Relaxed structures from a DFT study of one NH3 molecule in borophosphosilicate glass with three B and two P to 14 Si (modelled as Si28B6P4O75)

They can include metastable forms, forms that only their symmetry keeps from distorting, and reference structures, such as a clean host or a free molecule. Many lattices were held, and may come from another functional. Learned potentials proposed many of the starting structures, and made any amorphous part.

A cell of the film with one added NH3 (6 B, 3 H, 1 N, 75 O, 4 P and 28 Si atoms), relaxed in r2SCAN+rVV10:
117
Lattice="11.6022 -0.2262 0.2442 -0.2275 11.764 -0.137 0.246 -0.1383 11.7051" pbc="T T T"
O 1.474 8.863 -0.026
Si 5.83 8.517 0.105
O 10.745 0.459 0.327
O 8.376 1.558 0.292
O 4.783 9.729 0.317
O 9.833 3.658 0.63
O 5.24 7.086 0.58
O 8.309 10.825 0.754
O 2.495 3.315 0.874
O 7.178 8.774 0.943
Si 9.298 0.469 1.043
Si 10.204 5.2 0.97
O 0.166 5.538 1.177
O 4.794 0.545 1.278
P 1.896 9.124 1.439
Si 4.215 10.75 1.418
B 7.906 9.764 1.514
O 2.572 10.545 1.453
O 4.352 4.844 1.639
Si 5.411 6.076 1.845
O 6.894 5.466 1.906
P 3.017 4.114 1.968
O 2.744 8.073 2
O 9.298 5.765 2.137
O 0.523 9.291 2.18
B 0.898 5.884 2.274
O 9.484 0.877 2.621
O 2.087 5.24 2.564
B 8.004 5.871 2.734
O 8.249 9.714 2.828
O 4.955 10.393 2.801
O 0.46 6.808 3.185
O 5.044 6.776 3.247
O 3.334 3.272 3.259
O 7.811 7.144 3.342
Si 0.076 8.35 3.475
H 7.993 3.812 3.639
Si 8.531 8.477 3.84
O 10.117 8.264 3.938
O 7.471 0.958 4.029
N 8.002 4.772 3.986
P 9.035 0.793 4.111
Si 4.557 10.261 4.354
O 2.962 10.444 4.43
O 5.308 2.272 4.645
H 7.174 4.911 4.574
H 8.82 4.865 4.596
O 9.46 2.206 4.699
Si 3.786 2.815 4.742
Si 4.939 7.222 4.772
O 0.824 8.939 4.755
O 9.326 11.458 4.773
O 4.984 8.828 4.936
Si 6.283 1.089 5.159
O 0.321 1.949 5.193
O 5.307 11.437 5.18
O 2.888 1.596 5.297
O 3.544 6.645 5.348
O 7.901 8.754 5.315
O 1.304 5.059 5.473
Si 1.795 9.993 5.457
O 6.215 6.679 5.662
O 3.692 4.071 5.763
Si 10.567 2.45 5.889
O 10.665 4.076 5.904
O 1.077 11.369 5.921
Si 1.496 1.204 6.026
B 11.609 5.052 6.041
Si 2.795 5.404 6.036
Si 7.427 7.577 6.309
O 11.228 6.293 6.503
O 6.932 1.543 6.562
O 8.734 6.572 6.589
O 2.493 9.194 6.665
O 10.117 1.952 7.343
P 10.08 7.036 7.286
O 10.297 8.47 7.344
O 1.414 1.81 7.52
O 2.627 5.748 7.593
O 6.945 8.136 7.728
Si 6.865 1.284 8.158
Si 3.042 9.351 8.156
O 4.476 8.668 8.35
O 5.718 0.199 8.48
O 3.099 10.936 8.469
O 8.271 0.708 8.681
O 10.04 6.313 8.687
Si 9.749 1.343 8.792
Si 5.797 7.876 8.823
O 3.626 1.775 8.868
Si 2.066 2.213 8.945
O 6.518 2.661 8.935
O 5.5 6.292 8.989
Si 2.187 5.367 9.102
Si 4.273 0.326 9.18
O 1.953 3.783 9.163
O 1.979 8.675 9.15
O 10.74 0.197 9.351
O 0.8 6.052 9.51
B 4.728 5.536 9.828
O 9.773 2.56 9.875
O 3.402 5.844 10.047
Si 10.973 6.5 10.03
O 1.3 1.46 10.147
O 6.369 8.39 10.231
Si 0.956 9.123 10.298
O 0.641 10.678 10.283
Si 6.27 3.217 10.446
O 5.237 4.429 10.41
O 11.196 8.056 10.395
Si 11.76 0.12 10.615
O 4.381 0.167 10.781
O 7.701 3.678 11.05
Si 9.049 2.83 11.308
O 10.218 5.827 11.262
O 5.668 2.082 11.422
B 5.018 0.937 11.719

A cell of the film with one added NH3 (6 B, 3 H, 1 N, 75 O, 4 P and 28 Si atoms), relaxed in r2SCAN+rVV10:
117
Lattice="11.6022 -0.2262 0.2442 -0.2275 11.764 -0.137 0.246 -0.1383 11.7051" pbc="T T T"
O 1.591 8.807 -0.015
Si 5.821 8.56 0.087
O 4.788 9.781 0.296
O 10.764 0.495 0.391
O 8.39 1.595 0.362
O 9.866 3.713 0.585
O 5.221 7.125 0.559
Si 10.226 5.277 0.846
O 8.31 10.857 0.771
O 7.173 8.797 0.941
O 0.157 5.716 1.018
Si 9.308 0.494 1.095
O 2.574 3.139 1.061
O 4.769 0.574 1.277
Si 4.199 10.777 1.418
P 1.962 9.087 1.467
B 7.917 9.784 1.514
O 2.557 10.554 1.463
O 4.467 4.765 1.562
O 6.945 5.565 1.781
Si 5.397 6.085 1.792
P 3.095 4.142 1.988
O 9.297 5.814 2.051
O 2.89 8.134 2.07
H 0.361 3.425 2.21
O 0.563 9.154 2.165
O 2.2 5.361 2.292
B 0.755 5.59 2.324
B 8.02 6.182 2.352
O 9.499 0.903 2.672
O 8.299 9.71 2.816
O 4.967 10.416 2.787
N 0.166 4.153 2.91
O 0.419 6.642 3.238
O 5.07 6.703 3.225
H 10.761 3.928 3.342
O 7.832 7.168 3.267
O 3.382 3.509 3.415
Si 0.12 8.198 3.462
H 0.648 3.885 3.773
Si 8.588 8.489 3.838
O 10.156 8.221 3.919
O 7.453 0.943 4.047
P 9.012 0.814 4.157
Si 4.555 10.229 4.333
O 2.962 10.421 4.409
O 5.283 2.233 4.723
Si 4.947 7.165 4.747
O 0.876 8.833 4.725
O 9.428 2.226 4.759
Si 3.791 2.834 4.829
O 9.306 11.474 4.811
O 4.965 8.775 4.879
Si 6.273 1.048 5.191
O 2.829 1.603 5.243
O 0.273 1.934 5.197
O 5.306 11.386 5.189
O 3.561 6.555 5.315
O 7.905 8.716 5.286
Si 1.788 9.944 5.415
O 1.309 4.993 5.518
O 6.222 6.66 5.641
O 1.038 11.323 5.833
Si 1.462 1.157 5.988
Si 10.523 2.407 5.974
O 3.671 4.003 5.954
O 10.684 4.021 6.076
B 11.615 5.012 6.125
Si 2.801 5.375 6.087
Si 7.426 7.543 6.292
O 11.256 6.277 6.517
O 6.95 1.457 6.595
O 8.76 6.589 6.574
O 2.492 9.205 6.661
P 10.105 7.081 7.235
O 10.349 8.512 7.219
O 10.095 1.819 7.393
O 1.387 1.712 7.502
O 2.591 5.841 7.609
O 6.931 8.12 7.705
Si 3.032 9.4 8.149
Si 6.859 1.243 8.193
O 4.49 8.767 8.351
O 5.674 0.207 8.531
O 3.042 10.991 8.452
O 10.041 6.439 8.668
O 8.239 0.632 8.758
Si 5.779 7.914 8.809
Si 9.727 1.246 8.855
O 3.589 1.825 8.866
Si 2.014 2.214 8.904
O 6.548 2.651 8.931
O 1.843 3.793 9.039
O 5.407 6.349 8.977
Si 2.135 5.373 9.09
Si 4.217 0.367 9.195
O 1.989 8.713 9.157
O 10.718 0.111 9.439
O 0.764 6.073 9.525
B 4.696 5.535 9.814
O 9.768 2.498 9.896
Si 10.961 6.581 10.01
O 1.262 1.493 10.139
O 3.358 5.75 10.065
O 6.379 8.408 10.217
Si 6.281 3.219 10.433
O 5.285 4.457 10.375
O 11.236 8.108 10.45
Si 1.021 9.138 10.361
O 0.711 10.7 10.415
Si 11.775 0.113 10.679
O 4.285 0.217 10.799
O 7.709 3.675 11.052
O 10.105 5.894 11.174
Si 9.056 2.833 11.319
O 5.655 2.089 11.397
B 4.968 0.97 11.722

A cell of the film with one added NH3 (6 B, 3 H, 1 N, 75 O, 4 P and 28 Si atoms), relaxed in r2SCAN+rVV10:
117
Lattice="11.6022 -0.2262 0.2442 -0.2275 11.764 -0.137 0.246 -0.1383 11.7051" pbc="T T T"
Si 5.847 8.535 0.094
O 1.609 8.772 0.06
O 8.402 1.519 0.229
O 10.026 3.551 0.322
O 4.891 9.826 0.27
O 10.775 0.404 0.497
O 5.168 7.156 0.617
O 8.266 10.825 0.833
O 2.545 3.232 0.946
Si 10.27 5.022 0.905
O 7.215 8.717 0.928
Si 9.272 0.47 1.071
O 4.898 0.648 1.212
O 0.185 5.332 1.223
O 2.663 10.624 1.387
Si 4.309 10.859 1.362
P 2.03 9.189 1.498
B 7.909 9.722 1.538
O 4.397 4.808 1.617
O 6.912 5.524 1.759
Si 5.383 6.087 1.816
P 3.066 4.082 2.001
O 9.261 5.42 2.095
O 2.905 8.215 2.15
B 0.931 5.816 2.247
O 0.651 9.372 2.231
B 8.051 5.988 2.355
O 2.161 5.259 2.536
O 9.406 0.987 2.614
O 8.252 9.606 2.848
O 5.004 10.488 2.768
O 0.493 6.824 3.052
O 3.381 3.315 3.331
O 5.114 6.703 3.264
O 7.982 7.008 3.26
Si 0.178 8.347 3.45
Si 8.62 8.38 3.827
O 10.213 8.278 3.908
O 7.375 1.065 3.989
P 8.931 0.918 4.08
Si 4.602 10.266 4.314
O 3.003 10.439 4.413
O 9.395 2.278 4.706
O 9.171 11.516 4.692
O 5.233 2.273 4.812
Si 3.729 2.833 4.838
Si 4.951 7.196 4.771
O 0.929 8.82 4.779
O 5.028 8.81 4.851
Si 6.265 1.105 5.199
O 0.231 1.922 5.17
O 5.345 11.415 5.183
O 2.795 1.613 5.334
O 3.536 6.657 5.336
O 7.987 8.579 5.302
O 1.258 5.12 5.425
Si 1.841 9.967 5.43
O 6.199 6.646 5.682
O 0.989 11.305 5.776
Si 10.484 2.425 5.934
O 3.595 4.086 5.854
Si 1.39 1.151 5.986
Si 2.732 5.453 6.04
O 10.672 4.03 6.065
B 11.576 5.028 6.102
Si 7.424 7.479 6.346
H 9.023 11.191 6.432
O 7.027 1.492 6.564
O 11.196 6.268 6.591
O 2.53 9.291 6.714
O 8.696 6.49 6.765
H 10.402 10.724 7.146
O 10.001 1.803 7.307
P 10.057 6.984 7.389
O 10.241 8.429 7.39
N 9.46 11.065 7.357
O 1.243 1.578 7.533
O 2.509 5.847 7.584
O 6.904 8.17 7.7
H 9.029 10.265 7.822
Si 6.8 1.336 8.163
Si 3.047 9.524 8.21
O 5.52 0.367 8.345
O 4.547 8.992 8.413
O 2.949 11.107 8.515
Si 9.703 0.857 8.645
O 10.092 6.341 8.822
O 5.171 6.465 8.845
Si 5.736 7.975 8.799
O 8.068 0.668 8.868
O 3.439 1.951 8.873
Si 1.835 2.211 8.899
O 6.431 2.757 8.851
O 1.555 3.786 8.886
Si 2.093 5.292 9.044
Si 4.145 0.523 9.157
O 2.057 8.759 9.219
O 10.701 -0.107 9.58
O 9.887 2.201 9.712
B 4.731 5.52 9.739
O 0.876 6.132 9.666
O 3.394 5.369 9.99
Si 11.04 6.575 10.146
O 1.177 1.505 10.185
O 6.396 8.308 10.226
Si 6.398 3.326 10.378
O 5.619 4.723 10.378
Si 1.071 9.158 10.422
O 11.28 8.14 10.474
O 0.818 10.718 10.551
O 4.389 0.37 10.742
Si 11.763 0.072 10.772
O 7.91 3.617 10.855
Si 9.196 2.657 11.074
O 5.705 2.269 11.395
O 10.284 5.938 11.401
B 5.072 1.104 11.676

A cell of the film with one added NH3 (6 B, 3 H, 1 N, 75 O, 4 P and 28 Si atoms), relaxed in r2SCAN+rVV10:
117
Lattice="11.6022 -0.2262 0.2442 -0.2275 11.764 -0.137 0.246 -0.1383 11.7051" pbc="T T T"
O 0.951 9.666 0.053
Si 5.848 8.45 0.166
O 4.842 9.66 0.502
O 5.194 7.012 0.595
O 9.747 3.684 0.705
O 2.498 3.514 0.769
O 8.029 10.814 0.761
Si 9.169 0.357 0.933
Si 10.252 5.194 0.932
O 7.243 8.545 0.933
N 9.608 8.937 0.992
O 4.833 0.49 1.318
O 0.131 5.505 1.318
O 2.367 7.942 1.306
H 9.701 7.969 1.319
P 1.727 9.256 1.335
B 8.146 9.546 1.425
H 10.406 9.465 1.356
O 2.64 10.485 1.623
Si 4.277 10.711 1.555
O 4.409 4.782 1.885
O 9.255 6.026 1.888
Si 5.372 6.095 1.921
P 2.989 4.128 1.988
O 6.907 5.542 1.962
B 0.922 5.928 2.35
B 8 6.226 2.417
O 0.562 9.379 2.373
O 9.452 0.817 2.493
O 2.115 5.285 2.623
O 8.127 9.67 2.858
O 4.924 10.418 2.985
O 3.125 3.112 3.179
O 0.508 6.872 3.252
O 5.043 6.939 3.253
O 7.88 7.12 3.423
Si 0.09 8.39 3.609
Si 8.524 8.542 3.917
P 9.063 0.758 4.01
O 7.498 0.902 4.03
O 10.118 8.301 3.968
O 5.226 2.108 4.409
Si 4.592 10.268 4.548
O 9.507 2.172 4.564
Si 3.749 2.713 4.631
O 9.401 11.424 4.645
O 3 10.396 4.724
Si 4.982 7.231 4.834
O 0.801 8.958 4.905
Si 6.284 1.108 5.11
O 5.033 8.824 5.092
O 0.305 1.896 5.243
O 5.385 11.444 5.322
O 2.863 1.573 5.352
O 3.583 6.633 5.376
O 7.905 8.716 5.401
O 1.4 5.041 5.497
O 3.807 4.035 5.557
O 10.755 4.118 5.628
B 0.081 5.277 5.698
O 6.241 6.633 5.685
Si 1.767 9.967 5.679
Si 10.568 2.514 5.76
Si 2.916 5.313 6.003
Si 1.479 1.207 6.114
O 1.079 11.37 6.107
Si 7.463 7.483 6.35
O 6.805 1.779 6.488
O 11.292 6.268 6.467
O 8.789 6.499 6.547
O 2.307 9.071 6.908
P 10.119 6.973 7.238
O 10.055 2.239 7.26
O 10.318 8.409 7.337
O 1.416 1.887 7.581
O 2.891 5.455 7.596
O 7.028 7.975 7.815
Si 6.769 1.517 8.085
O 4.517 8.469 8.268
Si 3.122 9.248 8.275
O 5.731 0.337 8.428
O 3.269 10.841 8.454
O 8.201 1.021 8.601
O 10.074 6.236 8.638
Si 9.684 1.624 8.697
O 6.359 2.839 8.93
Si 5.84 7.766 8.877
O 3.56 1.686 9.022
Si 2.023 2.18 9.056
Si 2.298 5.282 9.085
Si 4.334 0.285 9.21
O 10.61 0.408 9.181
O 0.916 6.076 9.229
O 5.602 6.188 9.16
O 1.967 3.742 9.359
O 2.228 8.685 9.499
O 0.424 10.661 9.626
O 9.776 2.774 9.854
Si 11.101 6.431 9.895
B 4.739 5.513 9.979
O 3.417 5.879 10.073
O 1.171 1.414 10.196
Si 0.902 9.254 10.185
O 11.282 7.987 10.292
O 6.288 8.412 10.273
Si 11.596 0.082 10.411
Si 6.208 3.224 10.508
O 5.145 4.406 10.644
O 4.52 0.023 10.793
O 7.651 3.69 11.085
O 10.454 5.735 11.175
Si 9.024 2.874 11.299
O 5.698 1.999 11.424
B 5.098 0.83 11.74
H 9.934 8.763 11.677
O 10.845 -0.011 11.858
O 8.654 1.403 11.856

A cell of the film with one added NH3 (6 B, 3 H, 1 N, 75 O, 4 P and 28 Si atoms), relaxed in r2SCAN+rVV10:
117
Lattice="11.6022 -0.2262 0.2442 -0.2275 11.764 -0.137 0.246 -0.1383 11.7051" pbc="T T T"
O 8.507 1.311 0.253
O 4.861 9.831 0.259
O 5.235 7.183 0.502
O 9.909 3.487 0.587
O 7.263 8.79 0.737
O 8.617 10.717 0.712
Si 10.198 5.024 0.917
O 2.54 3.083 1.076
Si 9.591 0.388 1.158
O 0.121 5.411 1.209
O 4.64 0.564 1.315
P 1.977 8.942 1.327
O 4.233 4.936 1.403
B 8.002 9.737 1.393
O 2.586 10.386 1.425
Si 4.209 10.744 1.407
O 6.821 5.479 1.715
Si 5.314 6.116 1.716
H 11.121 10.449 1.757
O 2.807 7.886 1.896
P 3.072 4.077 1.995
O 9.195 5.596 2.038
O 0.567 9.05 2.023
H 0.135 0.41 2.174
N 10.73 11.295 2.169
B 0.863 5.752 2.296
B 7.932 6.04 2.283
O 9.167 1.218 2.587
O 2.055 5.127 2.581
O 8.139 9.654 2.758
O 4.954 10.362 2.781
H 10.37 11.074 3.115
O 0.432 6.683 3.204
O 5.023 6.706 3.173
O 7.779 7.078 3.152
O 3.689 3.502 3.312
Si 0.055 8.233 3.382
O 10.087 8.22 3.706
Si 8.493 8.411 3.718
O 7.31 0.881 4.127
P 8.867 0.942 4.073
Si 4.495 10.18 4.315
O 2.894 10.361 4.293
O 0.731 8.925 4.646
O 9.552 -0.205 4.687
Si 4.908 7.121 4.711
O 9.218 2.295 4.806
Si 3.765 2.823 4.782
O 5.229 2.196 4.915
O 4.908 8.731 4.868
O 2.697 1.627 4.961
O 0.133 1.962 5.064
O 7.919 8.605 5.21
O 5.17 11.326 5.236
Si 6.186 0.969 5.303
O 3.517 6.518 5.266
Si 1.709 9.995 5.327
O 1.224 5.034 5.474
O 6.194 6.605 5.583
O 0.97 11.386 5.689
Si 1.373 1.227 5.8
Si 10.418 2.449 5.912
O 3.538 3.969 5.904
Si 2.714 5.364 6.042
O 10.602 4.05 6.074
B 11.535 5.03 6.079
Si 7.391 7.488 6.254
O 11.174 6.308 6.464
O 2.403 9.267 6.576
O 6.895 1.291 6.701
O 8.681 6.526 6.666
O 1.43 1.81 7.3
O 10.046 1.803 7.322
P 10.043 7.008 7.307
O 10.232 8.447 7.377
O 2.552 5.836 7.57
O 6.838 8.167 7.594
Si 2.943 9.331 8.076
O 4.349 8.591 8.243
Si 6.878 1.063 8.296
O 3.043 10.879 8.517
O 3.691 1.698 8.621
O 5.729 -0.006 8.682
Si 2.133 2.155 8.711
O 10.09 6.257 8.694
Si 5.715 7.874 8.706
O 8.304 0.493 8.759
Si 9.759 1.192 8.784
O 5.484 6.281 8.883
O 6.549 2.459 9.044
O 2.001 3.718 8.985
O 1.827 8.642 9.004
Si 2.207 5.308 9.06
O 10.838 0.083 9.248
Si 4.229 0.277 9.201
O 0.837 5.954 9.591
O 9.79 2.428 9.836
B 4.801 5.475 9.752
O 1.45 1.336 9.915
O 3.459 5.683 10.001
Si 10.998 6.41 10.05
O 6.28 8.431 10.1
Si 0.244 0.332 10.277
O 5.435 4.447 10.35
Si 0.937 9.062 10.265
O 0.608 10.611 10.397
Si 6.323 3.131 10.506
O 11.194 7.959 10.474
O 4.177 0.296 10.813
O 7.766 3.487 11.13
Si 9.107 2.593 11.313
O 10.213 5.709 11.251
O 5.564 2.123 11.514
O 1.862 8.608 11.543
Si 6.103 8.45 11.691
B 4.857 1.004 11.772
O 11.135 0.579 11.874

A cell of the film with one added NH3 (6 B, 3 H, 1 N, 75 O, 4 P and 28 Si atoms), relaxed in r2SCAN+rVV10:
117
Lattice="11.6022 -0.2262 0.2442 -0.2275 11.764 -0.137 0.246 -0.1383 11.7051" pbc="T T T"
Si 5.896 8.528 0.131
O 1.192 8.972 0.084
O 10.669 0.346 0.311
O 8.389 1.628 0.276
O 4.873 9.75 0.385
O 9.833 3.753 0.615
O 5.226 7.098 0.562
O 2.534 3.461 0.826
O 8.113 10.89 0.77
Si 10.267 5.272 0.902
O 7.272 8.639 0.924
Si 9.202 0.46 1.029
N 9.655 8.989 0.99
O 0.174 5.591 1.23
O 4.83 0.564 1.306
H 9.739 8.014 1.295
H 10.45 9.5 1.384
B 8.19 9.617 1.424
O 2.615 10.546 1.423
P 1.878 9.168 1.462
Si 4.268 10.767 1.457
O 4.402 4.869 1.802
O 6.926 5.595 1.906
O 9.288 6.007 1.946
Si 5.391 6.161 1.875
O 2.703 8.038 1.879
P 3.022 4.159 2.001
B 0.921 5.945 2.322
B 8.015 6.253 2.406
O 0.61 9.401 2.362
O 9.472 0.877 2.595
O 2.099 5.288 2.611
O 8.159 9.733 2.853
O 4.907 10.421 2.881
O 3.241 3.224 3.24
O 0.473 6.874 3.222
O 5.095 6.956 3.232
O 7.883 7.169 3.393
Si 0.098 8.401 3.589
O 10.13 8.345 3.937
Si 8.535 8.583 3.895
O 7.481 0.92 4.05
P 9.045 0.789 4.093
Si 4.546 10.294 4.438
O 2.944 10.434 4.538
O 5.282 2.229 4.554
O 9.472 2.196 4.679
Si 3.78 2.79 4.713
O 9.369 11.448 4.73
Si 4.96 7.271 4.795
O 0.802 8.939 4.905
O 4.981 8.867 5.03
Si 6.286 1.114 5.15
O 0.321 1.922 5.214
O 5.303 11.471 5.248
O 2.885 1.602 5.34
O 3.555 6.649 5.294
O 7.904 8.759 5.369
O 1.354 5.052 5.48
Si 1.789 9.998 5.582
O 3.749 4.072 5.698
O 6.209 6.698 5.68
B 0.046 5.267 5.772
Si 10.566 2.457 5.866
O 10.717 4.069 5.891
Si 2.855 5.392 6.004
O 1.089 11.382 6.04
Si 1.494 1.22 6.077
Si 7.452 7.534 6.321
O 11.268 6.298 6.447
O 6.899 1.643 6.547
O 8.767 6.534 6.527
O 2.456 9.165 6.787
P 10.098 7.015 7.213
O 10.105 1.991 7.33
O 10.296 8.451 7.291
O 1.406 1.861 7.559
O 2.768 5.703 7.575
O 7.045 8.058 7.778
Si 6.841 1.394 8.142
Si 3.141 9.357 8.215
O 4.577 8.667 8.298
O 5.715 0.294 8.473
O 3.168 10.948 8.479
O 10.066 6.29 8.622
O 8.239 0.816 8.686
Si 9.731 1.412 8.78
Si 5.867 7.868 8.85
O 6.484 2.762 8.935
O 3.585 1.791 8.958
Si 2.033 2.248 8.999
Si 2.26 5.384 9.073
O 5.555 6.293 9.071
Si 4.293 0.363 9.212
O 1.953 3.821 9.211
O 10.689 0.236 9.333
O 2.193 8.701 9.34
O 0.879 6.132 9.374
O 9.797 2.626 9.871
B 4.752 5.565 9.901
Si 11.051 6.541 9.9
O 3.422 5.887 10.064
O 1.211 1.527 10.189
O 11.249 8.122 10.195
O 6.393 8.439 10.247
O 0.654 10.73 10.163
Si 0.992 9.186 10.268
Si 6.272 3.259 10.472
O 5.22 4.456 10.516
Si 11.703 0.143 10.596
O 4.437 0.164 10.805
O 7.711 3.741 11.047
O 10.364 5.921 11.203
Si 9.058 2.889 11.298
O 5.717 2.087 11.433
B 5.073 0.94 11.742
H 9.989 8.839 11.675

A cell of the film with one added NH3 (6 B, 3 H, 1 N, 75 O, 4 P and 28 Si atoms), relaxed in r2SCAN+rVV10:
117
Lattice="11.586 -0.1033 0.2494 -0.1051 11.793 0.2544 0.2481 0.2535 11.7058" pbc="T T T"
O 8.467 1.16 0.409
Si 7.401 2.384 0.386
O -0.007 9.66 0.461
Si 1.839 6.968 0.705
O 2.177 8.585 0.733
O 5.964 1.801 0.943
O 0.266 6.758 0.943
O 1.909 11.066 0.876
O 9.563 8.006 1.104
Si 5.453 10.35 1.172
O 7.047 10.675 1.227
O 7.854 3.596 1.323
B 5.966 7.7 1.315
O 5.21 8.819 1.604
O 0.107 0.916 1.678
Si 10.389 6.821 1.844
Si 1.468 0.09 1.932
O 9.592 5.45 1.851
O 2.713 6.239 1.867
O 2.611 1.172 2.227
O 4.799 11.389 2.237
Si 5.567 1.048 2.33
O 6.162 6.822 2.344
O 10.085 2.865 2.42
Si 8.99 4.055 2.373
O 9.364 0.278 2.928
Si 10.546 1.4 2.903
O 4.562 1.97 3.2
O 6.859 0.921 3.256
B 3.216 1.778 3.277
O 10.655 7.341 3.391
O 1.126 10.836 3.379
Si 2.733 6.232 3.495
O 8.275 4.262 3.799
O 1.425 7.136 3.935
Si 5.707 7.078 3.895
Si 8.12 0.246 3.964
O 4.1 6.879 4.034
O 2.541 4.78 4.137
O 2.536 2.216 4.365
O 11.302 5.123 4.443
O 6.037 8.567 4.391
O 11.019 1.538 4.471
P 11.511 6.565 4.453
B 1.469 10.531 4.661
O 7.703 10.539 4.703
O 6.552 6.05 4.788
Si 7.551 4.833 5.115
O 2.709 10.859 5.122
O 8.523 1.184 5.227
Si 2.813 3.589 5.188
Si 6.496 9.722 5.402
O 0.523 9.905 5.418
O 5.275 10.767 5.643
Si 9.994 1.618 5.731
O 4.337 3.773 5.678
O 6.706 3.639 5.788
O 11.177 7.299 5.771
B 5.483 3.203 6.171
O 8.693 5.305 6.179
Si 0.314 8.609 6.347
Si 3.804 10.755 6.313
O 10.003 3.041 6.449
O 1.8 3.514 6.452
O 10.43 0.502 6.848
O 6.985 9.066 6.792
O 1.727 8.092 6.884
O 3.705 0.213 7.047
O 5.435 2.15 7.032
Si 9.449 4.332 7.238
O 3.685 9.396 7.162
B 2.827 8.455 7.618
O 0.84 1.346 7.791
O 10.848 8.801 7.751
Si 4.35 1.39 7.942
Si 1.669 2.759 7.874
O 10.763 5.038 7.923
P 10.958 0.737 8.309
O 3.129 2.349 8.438
O 8.395 3.936 8.373
Si 7.14 9.289 8.381
O 8.636 9.845 8.693
O 1.063 6.153 8.816
O 3.114 7.81 8.769
O 6.054 10.399 8.843
O 0.861 3.71 8.902
O 5.827 4.427 8.934
Si 10.209 9.639 8.942
O 3.534 5.213 8.997
O 11.015 11.063 9.061
O 10.162 1.595 9.174
O 6.867 7.927 9.178
O 5.095 0.884 9.278
P 11.579 4.923 9.264
Si 2.575 6.431 9.403
Si 7.344 4.314 9.515
B 4.771 5.007 9.716
Si 5.888 11.448 10.056
O 7.721 5.727 10.244
O 10.472 8.839 10.321
O 1.989 10.192 10.307
H 3.776 3.162 10.394
O 5.171 6.209 10.435
Si 6.622 6.912 10.416
O 10.808 4.985 10.492
O 7.388 11.873 10.506
O 7.333 3.133 10.613
N 4.311 3.892 10.873
O 2.463 6.565 11.01
H 5.068 3.428 11.384
O 5.156 10.832 11.37
H 3.696 4.348 11.551
P 1.736 10.075 11.733
O 9.547 10.787 11.749
O 6.762 7.767 11.79
Si 10.365 9.414 11.823
Si 8.249 11.713 11.871

A cell of the film with one added NH3 (6 B, 3 H, 1 N, 75 O, 4 P and 28 Si atoms), relaxed in r2SCAN+rVV10:
117
Lattice="11.586 -0.1033 0.2494 -0.1051 11.793 0.2544 0.2481 0.2535 11.7058" pbc="T T T"
O 8.371 1.177 0.437
Si 7.274 2.384 0.412
O 0.003 9.667 0.418
Si 1.879 6.96 0.715
O 2.175 8.585 0.732
O 0.295 6.717 0.874
O 1.919 11.056 0.925
O 5.891 1.777 1.037
O 9.593 7.988 1.048
Si 5.417 10.338 1.216
O 7.78 3.614 1.313
B 5.925 7.68 1.314
O 7.014 10.653 1.268
O 5.182 8.797 1.628
O 0.083 0.882 1.662
O 9.59 5.44 1.807
Si 10.419 6.794 1.777
O 2.729 6.295 1.925
Si 1.441 0.071 1.968
O 10.049 2.839 2.324
Si 8.972 4.043 2.313
O 6.153 6.799 2.337
O 4.766 11.346 2.31
Si 5.525 1.009 2.409
O 2.554 1.143 2.369
O 9.343 0.265 2.942
Si 10.518 1.397 2.862
O 6.832 0.876 3.32
O 4.534 1.89 3.338
O 10.706 7.323 3.319
B 3.183 1.744 3.402
O 1.057 10.795 3.396
Si 2.748 6.257 3.541
O 8.34 4.245 3.789
Si 5.738 7.048 3.894
Si 8.119 0.236 4.002
O 1.436 7.147 4.003
O 4.129 6.883 4.1
O 2.572 4.801 4.175
O 11.002 1.601 4.419
O 11.317 5.119 4.422
P 11.51 6.562 4.428
O 6.121 8.51 4.428
O 2.528 2.233 4.489
B 1.433 10.512 4.671
O 6.57 5.986 4.771
O 7.715 10.534 4.78
Si 7.586 4.768 5.099
O 2.683 10.847 5.107
O 8.541 1.182 5.249
Si 2.82 3.631 5.252
Si 6.512 9.69 5.442
O 0.504 9.903 5.462
Si 10.02 1.637 5.711
O 6.716 3.57 5.739
O 11.088 7.309 5.716
O 5.243 10.672 5.67
O 4.357 3.832 5.751
B 5.493 3.144 6.143
O 8.654 5.257 6.237
Si 0.215 8.591 6.337
Si 3.76 10.697 6.314
O 10.002 3.041 6.467
O 1.815 3.639 6.519
H 4.854 5.83 6.642
O 10.532 0.513 6.782
O 6.983 9.033 6.849
O 5.422 2.045 6.931
O 1.589 8.023 6.928
O 3.688 0.129 7.078
O 3.578 9.306 7.114
H 6.233 6.514 7.231
Si 9.438 4.295 7.306
N 5.236 6.377 7.42
H 4.813 7.308 7.419
B 2.676 8.434 7.644
O 0.906 1.394 7.747
O 10.732 8.79 7.721
Si 4.355 1.341 7.921
Si 1.722 2.806 7.907
O 10.758 5.001 7.993
P 11.042 0.754 8.249
O 3.186 2.356 8.386
O 8.396 3.897 8.45
Si 7.271 9.367 8.409
O 8.687 10.136 8.582
O 5.836 4.451 8.82
O 2.973 7.845 8.817
O 3.544 5.286 8.876
B 4.962 5.585 8.87
Si 10.217 9.737 8.895
O 6.044 10.273 8.943
O 0.883 3.689 8.97
O 1.008 6.124 8.993
O 11.15 11.076 8.987
O 10.207 1.574 9.113
O 5.13 0.824 9.227
O 7.372 7.997 9.243
P 11.548 4.86 9.355
Si 7.276 4.269 9.547
Si 2.557 6.414 9.458
O 5.263 6.552 9.904
Si 5.869 11.402 10.094
O 7.664 5.657 10.322
O 10.398 8.933 10.282
O 2.047 10.239 10.324
Si 6.742 6.985 10.351
O 7.371 11.817 10.539
O 7.193 3.081 10.622
O 10.734 4.864 10.556
O 2.604 6.54 11.06
O 5.115 10.842 11.419
P 1.759 10.091 11.739
O 6.686 7.742 11.778
Si 10.359 9.449 11.808
O 9.54 10.823 11.829
Si 8.211 11.714 11.921
